Relaxed structures from a DFT study of C2H2 adsorbed on Ir(211)

They can include metastable forms and reference structures, such as a clean host or a free molecule. Learned potentials proposed many of the starting structures, and made any amorphous part.

A slab (C2H2Ir72), relaxed in rev-vdW-DF2 with the first 36 atoms held:
76
Lattice="10.5678 0 0 -2.1136 10.3543 0 0 0 25" pbc="T T F"
Ir 9.511 0.863 6
Ir 7.397 2.589 6
Ir 5.284 4.314 6
Ir 3.17 6.04 6
Ir 1.057 7.766 6
Ir -1.057 9.492 6
Ir 3.523 0 6.788
Ir 1.409 1.726 6.788
Ir -0.705 3.451 6.788
Ir 7.75 5.177 6.788
Ir 5.636 6.903 6.788
Ir 3.523 8.629 6.788
Ir 5.988 0.863 7.575
Ir 3.875 2.589 7.575
Ir 1.761 4.314 7.575
Ir -0.352 6.04 7.575
Ir 8.102 7.766 7.575
Ir 5.988 9.492 7.575
Ir 0 0 8.363
Ir 8.454 1.726 8.363
Ir 6.341 3.451 8.363
Ir 4.227 5.177 8.363
Ir 2.114 6.903 8.363
Ir 0 8.629 8.363
Ir 2.466 0.863 9.151
Ir 0.352 2.589 9.151
Ir 8.806 4.314 9.151
Ir 6.693 6.04 9.151
Ir 4.579 7.766 9.151
Ir 2.466 9.492 9.151
Ir 7.045 0 9.938
Ir 4.932 1.726 9.938
Ir 2.818 3.451 9.938
Ir 0.705 5.177 9.938
Ir -1.409 6.903 9.938
Ir 7.045 8.629 9.938
Ir 9.499 0.844 10.716
Ir 7.387 2.569 10.713
Ir 5.268 4.295 10.712
Ir 3.153 6.026 10.713
Ir 1.04 7.751 10.716
Ir -1.076 9.468 10.72
Ir 1.391 1.699 11.461
Ir 9.851 3.427 11.455
Ir 7.713 5.133 11.468
Ir 5.6 6.858 11.468
Ir 3.501 8.611 11.455
Ir 1.387 10.331 11.461
Ir 3.88 2.594 12.235
Ir 5.992 0.874 12.255
Ir 1.771 4.32 12.255
Ir -0.348 6.046 12.251
Ir 8.105 7.769 12.257
Ir 5.993 9.497 12.251
Ir -0.002 0.011 13.137
Ir 8.444 1.731 13.127
Ir 2.121 6.894 13.127
Ir 0.011 8.629 13.137
Ir 6.364 3.478 13.274
Ir 4.249 5.206 13.274
Ir 2.448 0.841 13.79
Ir 0.321 2.568 13.785
Ir 8.832 4.306 13.787
Ir 6.733 6.089 13.79
Ir 4.566 7.789 13.787
Ir 2.452 9.457 13.785
Ir 4.871 1.651 14.49
Ir 2.757 3.377 14.49
Ir 0.647 5.113 14.497
Ir 9.136 6.849 14.504
Ir 6.997 8.595 14.504
Ir 4.881 10.285 14.497
C 5.546 3.487 15.215
C 4.421 4.405 15.215
H 6.245 3.475 16.065
H 4.269 5.088 16.065

A slab (C2H2Ir72), relaxed in rev-vdW-DF2 with the first 36 atoms held:
76
Lattice="10.5678 0 0 -2.1136 10.3543 0 0 0 25" pbc="T T F"
Ir 9.511 0.863 6
Ir 7.397 2.589 6
Ir 5.284 4.314 6
Ir 3.17 6.04 6
Ir 1.057 7.766 6
Ir -1.057 9.492 6
Ir 3.523 0 6.788
Ir 1.409 1.726 6.788
Ir -0.705 3.451 6.788
Ir 7.75 5.177 6.788
Ir 5.636 6.903 6.788
Ir 3.523 8.629 6.788
Ir 5.988 0.863 7.575
Ir 3.875 2.589 7.575
Ir 1.761 4.314 7.575
Ir -0.352 6.04 7.575
Ir 8.102 7.766 7.575
Ir 5.988 9.492 7.575
Ir 0 0 8.363
Ir 8.454 1.726 8.363
Ir 6.341 3.451 8.363
Ir 4.227 5.177 8.363
Ir 2.114 6.903 8.363
Ir 0 8.629 8.363
Ir 2.466 0.863 9.151
Ir 0.352 2.589 9.151
Ir 8.806 4.314 9.151
Ir 6.693 6.04 9.151
Ir 4.579 7.766 9.151
Ir 2.466 9.492 9.151
Ir 7.045 0 9.938
Ir 4.932 1.726 9.938
Ir 2.818 3.451 9.938
Ir 0.705 5.177 9.938
Ir -1.409 6.903 9.938
Ir 7.045 8.629 9.938
Ir 9.494 0.845 10.713
Ir 7.386 2.564 10.72
Ir 5.27 4.299 10.713
Ir 3.153 6.016 10.72
Ir 1.044 7.743 10.719
Ir -1.067 9.472 10.713
Ir 1.386 1.7 11.452
Ir 9.823 3.405 11.479
Ir 7.728 5.15 11.45
Ir 5.616 6.884 11.459
Ir 3.502 8.6 11.46
Ir 1.397 10.327 11.452
Ir 3.882 2.597 12.249
Ir 5.991 9.498 12.247
Ir 5.997 0.865 12.258
Ir 1.761 4.32 12.257
Ir -0.349 6.042 12.256
Ir 8.097 7.784 12.257
Ir 0.026 0.005 13.095
Ir 6.35 3.437 13.123
Ir 2.122 6.905 13.146
Ir -0.009 8.619 13.133
Ir 4.241 5.169 13.151
Ir 8.489 1.734 13.335
Ir 2.466 0.847 13.774
Ir 0.395 2.594 13.786
Ir 8.783 4.35 13.788
Ir 6.679 6.018 13.775
Ir 4.567 7.725 13.771
Ir 2.429 9.471 13.779
Ir 4.856 1.655 14.494
Ir 2.782 3.385 14.499
Ir 0.65 5.126 14.502
Ir 9.091 6.852 14.499
Ir 7.026 8.606 14.543
Ir 4.79 10.265 14.554
C 8.489 1.157 15.3
C 6.697 10.197 15.723
H 8.345 1.947 16.047
H 6.755 10.002 16.806

A slab (C2H2Ir72), relaxed in rev-vdW-DF2 with the first 36 atoms held:
76
Lattice="10.5678 0 0 -2.1136 10.3543 0 0 0 25" pbc="T T F"
Ir 9.511 0.863 6
Ir 7.397 2.589 6
Ir 5.284 4.314 6
Ir 3.17 6.04 6
Ir 1.057 7.766 6
Ir -1.057 9.492 6
Ir 3.523 0 6.788
Ir 1.409 1.726 6.788
Ir -0.705 3.451 6.788
Ir 7.75 5.177 6.788
Ir 5.636 6.903 6.788
Ir 3.523 8.629 6.788
Ir 5.988 0.863 7.575
Ir 3.875 2.589 7.575
Ir 1.761 4.314 7.575
Ir -0.352 6.04 7.575
Ir 8.102 7.766 7.575
Ir 5.988 9.492 7.575
Ir 0 0 8.363
Ir 8.454 1.726 8.363
Ir 6.341 3.451 8.363
Ir 4.227 5.177 8.363
Ir 2.114 6.903 8.363
Ir 0 8.629 8.363
Ir 2.466 0.863 9.151
Ir 0.352 2.589 9.151
Ir 8.806 4.314 9.151
Ir 6.693 6.04 9.151
Ir 4.579 7.766 9.151
Ir 2.466 9.492 9.151
Ir 7.045 0 9.938
Ir 4.932 1.726 9.938
Ir 2.818 3.451 9.938
Ir 0.705 5.177 9.938
Ir -1.409 6.903 9.938
Ir 7.045 8.629 9.938
Ir 9.493 0.843 10.718
Ir 7.382 2.569 10.716
Ir 5.273 4.301 10.713
Ir 3.154 6.021 10.716
Ir 1.041 7.744 10.718
Ir -1.074 9.47 10.717
Ir 1.391 1.7 11.46
Ir 9.846 3.424 11.451
Ir 7.735 5.153 11.457
Ir 5.615 6.883 11.457
Ir 3.499 8.606 11.451
Ir 1.388 10.332 11.46
Ir 5.972 0.88 12.278
Ir 3.885 2.601 12.251
Ir 1.781 4.301 12.278
Ir -0.339 6.037 12.26
Ir 8.107 7.772 12.255
Ir 5.982 9.504 12.26
Ir 8.441 1.724 13.139
Ir 6.349 3.461 13.114
Ir 4.235 5.187 13.114
Ir 2.114 6.889 13.139
Ir 10.565 0 13.154
Ir 0.001 8.626 13.154
Ir 2.433 0.823 13.764
Ir 0.303 2.564 13.766
Ir 8.802 4.302 13.781
Ir 6.689 6.035 13.776
Ir 4.568 7.759 13.781
Ir 2.452 9.439 13.766
Ir 0.652 5.09 14.501
Ir 9.106 6.828 14.499
Ir 6.982 8.561 14.499
Ir 4.857 10.286 14.501
Ir 4.912 1.682 14.583
Ir 2.779 3.424 14.583
C 4.342 3.161 15.956
C 3.485 2.111 16.084
H 4.926 3.876 16.531
H 2.991 1.506 16.84

A slab (C2H2Ir72), relaxed in rev-vdW-DF2 with the first 36 atoms held:
76
Lattice="10.5678 0 0 -2.1136 10.3543 0 0 0 25" pbc="T T F"
Ir 9.511 0.863 6
Ir 7.397 2.589 6
Ir 5.284 4.314 6
Ir 3.17 6.04 6
Ir 1.057 7.766 6
Ir -1.057 9.492 6
Ir 3.523 0 6.788
Ir 1.409 1.726 6.788
Ir -0.705 3.451 6.788
Ir 7.75 5.177 6.788
Ir 5.636 6.903 6.788
Ir 3.523 8.629 6.788
Ir 5.988 0.863 7.575
Ir 3.875 2.589 7.575
Ir 1.761 4.314 7.575
Ir -0.352 6.04 7.575
Ir 8.102 7.766 7.575
Ir 5.988 9.492 7.575
Ir 0 0 8.363
Ir 8.454 1.726 8.363
Ir 6.341 3.451 8.363
Ir 4.227 5.177 8.363
Ir 2.114 6.903 8.363
Ir 0 8.629 8.363
Ir 2.466 0.863 9.151
Ir 0.352 2.589 9.151
Ir 8.806 4.314 9.151
Ir 6.693 6.04 9.151
Ir 4.579 7.766 9.151
Ir 2.466 9.492 9.151
Ir 7.045 0 9.938
Ir 4.932 1.726 9.938
Ir 2.818 3.451 9.938
Ir 0.705 5.177 9.938
Ir -1.409 6.903 9.938
Ir 7.045 8.629 9.938
Ir 9.494 0.845 10.717
Ir 7.386 2.567 10.72
Ir 5.267 4.294 10.729
Ir 3.152 6.024 10.72
Ir 1.043 7.746 10.717
Ir -1.07 9.475 10.722
Ir 1.389 1.705 11.46
Ir 9.848 3.429 11.459
Ir 7.728 5.148 11.458
Ir 5.612 6.876 11.458
Ir 3.503 8.609 11.459
Ir 1.393 10.33 11.46
Ir 5.991 0.873 12.256
Ir 3.878 2.592 12.264
Ir 1.77 4.319 12.256
Ir -0.344 6.044 12.259
Ir 8.107 7.772 12.257
Ir 5.991 9.5 12.259
Ir -0.002 0.004 13.141
Ir 8.461 1.73 13.147
Ir 6.336 3.435 13.142
Ir 4.212 5.169 13.142
Ir 2.117 6.911 13.147
Ir 0.005 8.628 13.141
Ir 2.442 0.834 13.773
Ir 0.354 2.587 13.783
Ir 8.787 4.304 13.779
Ir 6.684 6.029 13.779
Ir 4.574 7.745 13.779
Ir 2.464 9.493 13.783
Ir 0.633 5.12 14.499
Ir 9.099 6.827 14.502
Ir 6.983 8.554 14.502
Ir 4.89 10.273 14.499
Ir 4.888 1.658 14.594
Ir 2.761 3.395 14.593
C 4.508 2.277 16.416
C 3.444 3.148 16.416
H 5.091 1.974 17.297
H 3.032 3.66 17.296

A slab (C2H2Ir72), relaxed in rev-vdW-DF2 with the first 36 atoms held:
76
Lattice="10.5678 0 0 -2.1136 10.3543 0 0 0 25" pbc="T T F"
Ir 9.511 0.863 6
Ir 7.397 2.589 6
Ir 5.284 4.314 6
Ir 3.17 6.04 6
Ir 1.057 7.766 6
Ir -1.057 9.492 6
Ir 3.523 0 6.788
Ir 1.409 1.726 6.788
Ir -0.705 3.451 6.788
Ir 7.75 5.177 6.788
Ir 5.636 6.903 6.788
Ir 3.523 8.629 6.788
Ir 5.988 0.863 7.575
Ir 3.875 2.589 7.575
Ir 1.761 4.314 7.575
Ir -0.352 6.04 7.575
Ir 8.102 7.766 7.575
Ir 5.988 9.492 7.575
Ir 0 0 8.363
Ir 8.454 1.726 8.363
Ir 6.341 3.451 8.363
Ir 4.227 5.177 8.363
Ir 2.114 6.903 8.363
Ir 0 8.629 8.363
Ir 2.466 0.863 9.151
Ir 0.352 2.589 9.151
Ir 8.806 4.314 9.151
Ir 6.693 6.04 9.151
Ir 4.579 7.766 9.151
Ir 2.466 9.492 9.151
Ir 7.045 0 9.938
Ir 4.932 1.726 9.938
Ir 2.818 3.451 9.938
Ir 0.705 5.177 9.938
Ir -1.409 6.903 9.938
Ir 7.045 8.629 9.938
Ir 9.498 0.848 10.72
Ir 7.381 2.571 10.721
Ir 5.268 4.3 10.715
Ir 3.154 6.027 10.723
Ir 1.04 7.75 10.724
Ir -1.075 9.475 10.723
Ir 1.39 1.708 11.466
Ir 9.851 3.422 11.477
Ir 7.735 5.151 11.451
Ir 5.61 6.877 11.46
Ir 3.502 8.611 11.455
Ir 1.385 10.335 11.456
Ir 3.869 2.589 12.234
Ir 5.987 0.875 12.26
Ir 1.767 4.319 12.261
Ir -0.334 6.042 12.269
Ir 8.11 7.769 12.257
Ir 5.99 9.499 12.257
Ir 8.442 1.724 13.146
Ir 6.323 3.455 13.138
Ir 4.218 5.178 13.143
Ir 2.113 6.905 13.148
Ir -0.001 8.635 13.145
Ir -0.002 0.011 13.15
Ir 2.46 0.853 13.776
Ir 8.738 4.324 13.758
Ir 6.672 6.036 13.778
Ir 4.566 7.762 13.779
Ir 2.453 9.487 13.781
Ir 0.312 2.536 13.877
Ir 4.87 1.665 14.495
Ir 9.086 6.841 14.499
Ir 6.987 8.56 14.499
Ir 4.867 10.284 14.502
Ir 2.836 3.407 14.577
Ir 0.604 5.111 14.561
C 0.31 3.348 15.775
C 1.593 3.828 16.085
H -0.52 3.206 16.475
H 1.92 4.195 17.067
